Relaxed surfaces of ZnBa2 (I4/mmm)

Miller indices refer to the conventional cell with roughly a = 4.0 Å, c = 14.8 Å. A slab's termination, or an adsorbate's site, needn't be the most stable one. Unless it was free, the lattice is the bulk crystal's, which may come from another functional.

A (001) slab (4 Ba and 2 Zn atoms), relaxed in RPBE:
6
Lattice="4.058 0 0 0 4.058 0 0 0 26.9289" pbc="T T F"
Ba 0 0 7.512
Zn 2.029 2.029 9.451
Ba 0 0 11.494
Ba 2.029 2.029 15.435
Zn 0 0 17.478
Ba 2.029 2.029 19.417

A (001) slab with N added as an adsorbate (16 Ba, 1 N and 8 Zn atoms), relaxed in RPBE with the first 12 atoms held:
25
Lattice="8.116 0 0 0 8.116 0 0 0 26.9289" pbc="T T F"
Ba 0 0 6.262
Ba 4.058 0 6.262
Ba 0 4.058 6.262
Ba 4.058 4.058 6.262
Zn 2.029 2.029 8.201
Zn 6.087 2.029 8.201
Zn 2.029 6.087 8.201
Zn 6.087 6.087 8.201
Ba 0 0 10.244
Ba 4.058 0 10.244
Ba 0 4.058 10.244
Ba 4.058 4.058 10.244
Ba 2.026 2.032 14.186
Ba 6.09 2.032 14.186
Ba 2.026 6.084 14.186
Ba 6.09 6.084 14.186
Zn 0 0 16.21
Zn 4.058 0 16.185
Zn 0 4.058 16.205
Zn 4.058 4.058 16.21
Ba 1.873 2.185 18.312
Ba 6.243 2.185 18.312
N 0 4.058 18.261
Ba 1.873 5.931 18.312
Ba 6.243 5.931 18.312

A (001) slab (16 Ba and 8 Zn atoms), relaxed in RPBE with the first 12 atoms held:
24
Lattice="8.116 0 0 0 8.116 0 0 0 26.9289" pbc="T T F"
Ba 0 0 6.262
Ba 4.058 0 6.262
Ba 0 4.058 6.262
Ba 4.058 4.058 6.262
Zn 2.029 2.029 8.201
Zn 6.087 2.029 8.201
Zn 2.029 6.087 8.201
Zn 6.087 6.087 8.201
Ba 0 0 10.244
Ba 4.058 0 10.244
Ba 0 4.058 10.244
Ba 4.058 4.058 10.244
Ba 2.029 2.029 14.208
Ba 6.087 2.029 14.208
Ba 2.029 6.087 14.208
Ba 6.087 6.087 14.208
Zn 0 0 16.245
Zn 0 4.058 16.245
Zn 4.058 4.058 16.245
Zn 4.058 0 16.252
Ba 2.032 2.025 18.178
Ba 6.083 2.025 18.178
Ba 2.032 6.09 18.178
Ba 6.083 6.09 18.178
